Relaxed surfaces of TaOsAs (Pnma)

Miller indices refer to the conventional cell with roughly a = 6.4 Å, b = 3.9 Å, c = 7.5 Å. A slab's termination, or an adsorbate's site, needn't be the most stable one. Unless it was free, the lattice is the bulk crystal's, which may come from another functional.

A (112) slab (20 As, 20 Os and 20 Ta atoms), relaxed in r2SCAN+rVV10:
60
Lattice="7.4952 0 0 -3.3579 9.9144 0 0 0 26.0894" pbc="T T F"
As 5.665 4.174 6.831
As 4.474 7.406 7.187
As 1.448 9.752 7.324
Os 6.353 1.923 7.719
Ta -1.034 8.908 8.136
Os 3.832 5.143 8.194
As 1.408 1.442 8.295
Ta 0.527 3.957 8.276
Os -0.982 6.083 8.281
Ta 3.94 2.543 8.448
Ta 2.03 7.242 8.463
Os 3.748 9.386 8.55
Os 1.173 9.561 9.861
As 2.234 5.048 10.057
Ta 4.578 6.95 10.099
As -0.26 7.549 10.091
Ta 6.564 2.009 10.159
Os 1.782 2.631 10.53
Os 4.468 3.996 10.622
Ta -0.51 4.839 10.717
Ta -1.666 9.837 10.745
As 3.294 9.18 11.02
As 3.951 1.629 11.14
Os 1.847 7.177 11.212
Os -0.929 7.325 12.361
As 0.295 2.907 12.492
As 4.988 5.493 12.524
Ta 2.542 4.515 12.712
Ta 1.039 9.488 12.798
Os 7.18 0.598 12.957
Os 2.384 1.667 13.133
Ta 5.167 2.691 13.291
Ta 3.664 7.664 13.378
As 1.218 6.686 13.565
As -1.584 9.272 13.598
Os -0.361 4.854 13.729
As 5.612 0.636 14.949
Os 4.358 5.002 14.877
As 2.912 2.999 15.07
Ta 0.377 2.342 15.345
Ta -0.779 7.34 15.372
Os 1.738 8.183 15.468
Os -3.071 9.548 15.559
Ta 3 0.256 15.931
As -1.03 4.63 15.999
Ta 1.628 5.229 15.99
As 3.972 7.131 16.033
Os 5.033 2.618 16.228
Os 2.458 2.793 17.539
Ta 4.176 4.937 17.626
Ta 2.266 9.636 17.641
As 0.661 0.823 17.794
Os -0.307 6.096 17.809
Ta -1.816 8.222 17.814
Os 2.374 7.036 17.896
Ta -0.255 3.271 17.954
Os 3.211 0.342 18.371
As 4.758 2.427 18.765
As 1.732 4.773 18.902
As 0.541 8.005 19.258

A (110) slab (16 As, 16 Os and 16 Ta atoms), relaxed in r2SCAN+rVV10:
48
Lattice="7.3071 0 0 0 7.4952 0 0 0 28.3739" pbc="T T F"
As 6.35 3.88 7.538
As 2.604 5.381 7.721
Os 4.018 3.494 8.44
As 4.496 1.041 8.598
Ta 1.4 2.954 8.667
Ta 4.995 5.988 8.772
Os 0.537 5.246 9.13
Os 6.822 0.369 9.561
Ta 2.393 7.056 9.885
Ta 6.071 2.815 10.019
Os 3.31 2.215 10.587
As 1.014 1.679 10.953
Os 4.051 4.856 10.972
As 6.391 5.536 11.009
Ta 1.399 4.296 11.432
Ta 4.987 0.28 11.502
Os 0.514 7.148 12.203
As 4.598 2.939 12.499
As 2.82 6.481 12.464
Os 6.906 2.34 12.849
Ta 2.412 1.682 13.335
Ta 5.996 5.167 13.512
Os 3.216 4.494 13.925
As 6.395 0.273 14.128
As 0.912 3.864 14.246
Os 4.091 7.138 14.449
Ta 1.311 6.466 14.862
Ta 4.895 2.455 15.039
Os 0.401 1.797 15.524
As 2.709 1.198 15.875
As 4.487 5.152 15.91
Os 6.793 4.485 16.171
Ta 2.32 3.858 16.872
Ta 5.908 7.336 16.942
As 6.293 2.458 17.421
As 0.916 6.097 17.365
Os 3.256 6.777 17.402
Os 3.997 1.923 17.787
Ta 1.236 1.322 18.355
Ta 4.914 4.577 18.489
Os 0.485 3.768 18.813
Os 6.77 6.386 19.244
Ta 2.312 5.644 19.602
Ta 5.907 1.183 19.707
As 2.811 3.096 19.776
Os 3.289 0.643 19.934
As 4.703 6.251 20.653
As 0.957 0.257 20.836

A (100) slab (16 As, 16 Os and 16 Ta atoms), relaxed in r2SCAN+rVV10 with the first 20 atoms held:
48
Lattice="7.3071 0 0 0 7.8753 0 0 0 27.376" pbc="T T F"
Os 6.839 2.953 11.417
Os 6.839 6.891 11.417
As 0.883 0.984 12.025
As 0.883 4.922 12.025
As 4.536 2.953 12.162
As 4.536 6.891 12.162
Os 3.185 0.984 12.771
Os 3.185 4.922 12.771
Ta 6.006 0.984 13.548
Ta 6.006 4.922 13.548
Ta 1.301 2.953 13.828
Ta 1.301 6.891 13.828
Os 4.122 2.953 14.605
Os 4.122 6.891 14.605
As 2.771 0.984 15.214
As 2.771 4.922 15.214
As 6.424 2.953 15.351
As 6.424 6.891 15.351
Os 0.468 0.984 15.959
Os 0.468 4.922 15.959
As 2.987 0.99 6.713
Ta 1.313 2.644 8.034
Ta 1.313 7.205 8.025
Os 3.826 2.461 8.563
As 2.9 4.926 8.559
Os 3.826 7.394 8.557
As 6.193 3.016 8.807
As 6.192 6.829 8.796
Os 0.479 4.929 9.442
Os 0.361 0.981 9.582
Ta 4.984 0.98 10.379
Ta 4.982 4.927 10.362
Ta 2.356 2.966 10.628
Ta 2.357 6.874 10.626
Ta 4.951 0.972 16.748
Ta 4.95 4.939 16.75
Ta 2.323 2.957 16.997
Ta 2.325 6.886 17.014
Os 6.946 2.957 17.794
Os 6.828 6.884 17.934
As 1.114 0.922 18.569
As 1.115 4.984 18.58
Os 3.481 1.477 18.813
Os 3.481 4.419 18.819
As 4.407 6.887 18.817
Ta 5.994 1.293 19.342
Ta 5.994 4.608 19.351
As 4.32 2.947 20.663

A (210) slab (20 As, 20 Os and 20 Ta atoms), relaxed in r2SCAN+rVV10 with the first 20 atoms held:
60
Lattice="7.3071 0 0 0 10.1338 0 0 0 26.158" pbc="T T F"
Ta 1.301 4.39 11.112
Ta 2.352 9.457 11.112
As 0.883 1.725 11.274
As 2.771 6.792 11.274
As 4.536 3.342 12.406
As 6.424 8.409 12.406
Ta 4.955 0.677 12.568
Ta 6.006 5.744 12.568
Os 6.839 2.872 12.986
Os 4.122 7.939 12.986
Os 0.468 0.188 13.172
Os 3.185 5.255 13.172
Ta 2.352 2.383 13.59
Ta 1.301 7.45 13.59
As 0.883 4.785 13.752
As 2.771 9.852 13.752
As 6.424 1.335 14.884
As 4.536 6.402 14.884
Ta 4.955 3.737 15.046
Ta 6.006 8.804 15.046
As 6.531 2.089 7.319
As 4.43 7.156 7.319
As 2.489 3.559 7.388
As 1.165 8.626 7.388
Ta 4.787 4.634 8.076
Ta 6.174 9.701 8.076
Os 4.116 1.87 8.158
Os 6.844 6.937 8.158
Os 0.343 4.026 8.477
Os 3.311 9.093 8.477
Ta 1.535 1.074 8.717
Ta 2.119 6.141 8.717
Ta 5.886 2.566 9.948
Ta 5.075 7.632 9.948
As 4.496 0.303 10.053
As 6.465 5.37 10.053
Os 4.059 4.866 10.474
Os 6.901 9.933 10.474
Os 3.105 2.288 10.689
Os 0.548 7.354 10.689
Os 4.202 0.772 15.47
Os 6.759 5.839 15.47
Os 0.406 3.261 15.684
Os 3.248 8.328 15.684
As 2.811 2.757 16.105
As 0.842 7.824 16.105
Ta 1.422 0.495 16.21
Ta 2.232 5.561 16.21
Ta 5.773 1.986 17.441
Ta 5.188 7.053 17.441
Os 3.996 4.101 17.681
Os 6.964 9.168 17.681
Os 3.191 1.19 18
Os 0.463 6.257 18
Ta 1.133 3.493 18.082
Ta 2.52 8.56 18.082
As 0.776 0.971 18.839
As 6.142 4.568 18.77
As 2.877 6.038 18.839
As 4.818 9.634 18.77

A (101) slab (24 As, 24 Os and 24 Ta atoms), relaxed in r2SCAN+rVV10:
72
Lattice="7.8753 0 0 0 9.6988 0 0 0 27.9699" pbc="T T F"
As 4.934 4.622 6.709
As 0.983 0.117 7.189
As 4.965 0.342 7.289
Ta 3.347 2.58 7.917
Ta 6.565 2.569 7.923
Ta 5.073 7.239 7.92
Ta 0.83 7.192 8.026
As 1.013 4.082 8.215
Os 3.086 5.313 8.246
Os 6.796 5.312 8.287
Os 2.984 9.542 8.723
Os 6.906 9.402 8.78
Os 0.985 1.792 9.042
Os 4.953 1.617 9.649
As 2.964 7.281 9.625
As 6.901 7.28 9.947
Os 0.995 5.677 10.211
Os 4.931 5.85 10.217
Ta 6.836 3.665 10.518
Ta 3.058 3.778 10.483
As 7.047 0.93 10.839
As 2.815 1.105 10.805
Ta 1.103 8.657 10.83
Ta 4.782 8.722 10.913
As 0.974 4.431 12.242
As 4.961 4.519 12.251
Ta 2.937 6.554 12.256
Ta 6.922 6.506 12.4
Ta 5.015 1.798 12.521
Ta 0.936 1.85 12.468
Os 2.982 9.549 12.913
Os 6.887 9.387 12.979
As 1.032 8.053 13.392
Os 2.975 3.907 13.505
As 4.888 7.976 13.459
Os 6.888 3.87 13.609
Os 1.004 5.815 14.322
Os 4.916 5.779 14.426
As 6.86 1.632 14.539
As 3.004 1.709 14.472
Os 4.91 0.136 15.018
Os 1.005 0.299 14.952
Ta 2.877 7.887 15.409
Ta 0.97 3.179 15.531
Ta 6.955 7.835 15.463
Ta 4.955 3.131 15.675
As 2.931 5.166 15.68
As 6.918 5.255 15.689
Ta 3.11 0.964 17.018
Ta 6.788 1.029 17.101
As 5.077 8.58 17.126
As 0.844 8.755 17.092
Ta 4.834 5.908 17.448
Ta 1.056 6.02 17.413
Os 2.961 3.836 17.714
Os 6.897 4.009 17.72
As 0.991 2.405 17.984
As 4.928 2.404 18.306
Os 2.939 8.069 18.282
Os 6.907 7.894 18.889
Os 4.907 0.144 19.208
Os 0.986 0.283 19.151
Os 1.096 4.374 19.644
Os 4.806 4.372 19.685
As 6.879 5.604 19.716
Ta 7.061 2.494 19.905
Ta 2.818 2.447 20.011
Ta 1.327 7.116 20.008
Ta 4.544 7.105 20.014
As 2.927 9.344 20.642
As 6.908 9.568 20.742
As 2.958 5.064 21.222
